Relaxed structures: I4/mmm In(001) on I-4 ZnGa2S4(100)

10 cells of In(001) on 2 of ZnGa2S4(100), with [3-10] along [001]; the film is strained by +1.0% and −1.2% in the plane and +0.5% along its normal. The learned potential PET-MAD placed the film on the substrate, for up to three pairs of terminations. DFT then relaxed up to 6 Å on each side of the interface, with the rest of the substrate held and the rest of the film rigid, and the same atoms of each slab alone.

The interface (Ga28In50S56Zn14), relaxed in r2SCAN+rVV10:
148
Lattice="0 10.3367 0 -10.5575 0 0 0 0 43.2" pbc="T T F"
S -9.185 1.212 6.643
S -3.906 1.212 6.643
S -6.634 3.956 6.756
S -1.355 3.956 6.756
Ga -7.953 2.518 7.884
Ga -2.674 2.518 7.884
Zn -10.253 0.399 8.367
Zn -4.974 0.399 8.367
Ga -5.607 4.748 8.479
Ga -0.328 4.748 8.479
S -6.607 6.545 9.396
S -1.328 6.545 9.396
S -9.174 8.983 9.439
S -3.896 8.983 9.439
S -6.657 1.396 9.503
S -1.378 1.396 9.503
S -9.187 3.785 9.488
S -3.908 3.785 9.488
Zn -7.941 5.214 10.822
Zn -2.662 5.214 10.822
Ga -10.542 7.769 10.796
Ga -5.263 7.769 10.796
Ga -7.892 10.332 10.787
Ga -2.613 10.332 10.787
S -9.246 1.339 12.06
S -3.967 1.339 12.06
S -6.547 3.832 12.099
S -1.269 3.832 12.099
S -6.651 8.981 12.133
S -1.372 8.981 12.133
S -9.227 6.544 12.195
S -3.949 6.544 12.195
Zn -5.279 0 13.438
Zn 0 0 13.438
Ga -7.918 2.584 13.438
Ga -2.639 2.584 13.438
Ga -5.279 5.168 13.438
Ga 0 5.168 13.438
S -6.616 6.524 14.698
S -1.337 6.524 14.698
S -9.178 8.981 14.741
S -3.899 8.981 14.741
S -6.581 1.356 14.818
S -1.302 1.356 14.818
S -9.298 3.813 14.775
S -4.019 3.813 14.775
Ga -7.918 0 16.078
Ga -2.639 0 16.078
Zn -7.918 5.168 16.078
Zn -2.639 5.168 16.078
Ga -5.279 7.753 16.078
Ga 0 7.753 16.078
S -9.255 1.356 17.337
S -3.976 1.356 17.337
S -6.538 3.813 17.38
S -1.26 3.813 17.38
S -6.659 8.981 17.414
S -1.38 8.981 17.414
S -9.221 6.524 17.457
S -3.942 6.524 17.457
Zn -5.279 0 18.717
Zn 0 0 18.717
Ga -7.918 2.584 18.717
Ga -2.639 2.584 18.717
Ga -5.279 5.168 18.717
Ga 0 5.168 18.717
S -6.613 6.524 19.977
S -1.331 6.51 19.994
S -9.205 8.945 20.004
S -3.891 8.975 19.997
S -6.589 1.341 20.099
S -1.292 1.357 20.095
S -9.296 3.823 20.05
S -4.016 3.813 20.056
Ga -5.222 7.705 21.336
Ga -7.977 10.331 21.307
Ga -2.592 10.285 21.326
Zn -7.937 5.182 21.375
Zn -2.64 5.156 21.389
Ga -0.001 7.728 21.387
S -9.328 1.362 22.527
S -3.852 1.372 22.597
S -6.561 3.819 22.641
S -6.659 8.961 22.637
S -1.206 3.885 22.713
S -1.386 8.957 22.724
S -9.243 6.525 22.795
S -3.942 6.508 22.762
Zn -5.518 0.318 23.622
Ga -8.026 2.64 23.91
Ga -2.55 2.626 24.024
Zn -10.442 10.264 24.002
Ga -5.486 5.302 24.084
Ga -0.216 5.379 24.219
S -6.865 1.167 25.205
S -9.233 3.931 25.349
S -3.934 3.892 25.295
In -8.88 8.602 25.305
S -1.329 1.228 25.36
In -6.481 7.055 25.818
In -1.109 6.951 26.211
In -5.242 2.308 26.994
In -5.171 9.405 27.137
In -2.166 9.546 27.073
In -10.555 2.531 27.271
In -7.13 4.569 27.326
In -3.779 6.191 27.264
In -8.7 0.306 27.691
In -9.075 7.05 27.9
In -2.139 3.824 29.195
In -3.54 1.06 29.379
In -9.226 4.346 29.399
In -1.174 6.785 29.487
In -7.247 8.753 29.507
In -6.778 1.819 29.647
In -5.235 4.961 29.724
In -4.147 8.154 29.678
In -0.445 10.007 29.653
In -8.689 0.758 31.889
In -1.298 1.792 31.889
In -4.466 2.826 31.889
In -7.633 3.859 31.889
In -0.243 4.893 31.889
In -3.41 5.927 31.889
In -6.577 6.96 31.889
In -9.744 7.994 31.889
In -2.354 9.028 31.889
In -5.521 10.061 31.889
In -3.411 0.751 34.233
In -6.578 1.784 34.233
In -9.745 2.818 34.233
In -2.355 3.852 34.233
In -5.522 4.886 34.233
In -8.689 5.919 34.233
In -1.299 6.953 34.233
In -4.466 7.987 34.233
In -7.634 9.02 34.233
In -0.243 10.054 34.233
In -8.69 0.756 36.598
In -1.299 1.79 36.598
In -4.466 2.824 36.598
In -7.634 3.857 36.598
In -0.243 4.891 36.598
In -3.411 5.925 36.598
In -6.578 6.958 36.598
In -9.745 7.992 36.598
In -2.355 9.026 36.598
In -5.522 10.059 36.598

The strained slab of I4/mmm In(001) alone (In50), relaxed in r2SCAN+rVV10:
50
Lattice="0 10.3367 0 -10.5575 0 0 0 0 23.04" pbc="T T F"
In -8.622 0.785 6.811
In -1.231 1.818 6.811
In -4.399 2.852 6.811
In -7.566 3.886 6.811
In -0.176 4.919 6.811
In -3.343 5.953 6.811
In -6.51 6.987 6.811
In -9.678 8.02 6.811
In -2.287 9.054 6.811
In -5.455 10.088 6.811
In -3.343 0.784 9.175
In -6.51 1.818 9.175
In -9.677 2.852 9.175
In -2.287 3.886 9.175
In -5.454 4.919 9.175
In -8.621 5.953 9.175
In -1.231 6.987 9.175
In -4.399 8.02 9.175
In -7.566 9.054 9.175
In -0.175 10.088 9.175
In -8.619 0.787 11.521
In -1.228 1.821 11.521
In -4.396 2.855 11.521
In -7.563 3.888 11.521
In -0.173 4.922 11.521
In -3.34 5.956 11.521
In -6.507 6.989 11.521
In -9.674 8.023 11.521
In -2.284 9.057 11.521
In -5.451 10.09 11.521
In -3.341 0.78 13.864
In -6.508 1.813 13.864
In -9.675 2.847 13.864
In -2.285 3.881 13.864
In -5.452 4.915 13.864
In -8.619 5.948 13.864
In -1.229 6.982 13.864
In -4.396 8.015 13.864
In -7.564 9.049 13.864
In -0.173 10.083 13.864
In -8.62 0.785 16.229
In -1.229 1.819 16.229
In -4.396 2.853 16.229
In -7.564 3.886 16.229
In -0.173 4.92 16.229
In -3.341 5.954 16.229
In -6.508 6.987 16.229
In -9.675 8.021 16.229
In -2.285 9.055 16.229
In -5.452 10.088 16.229
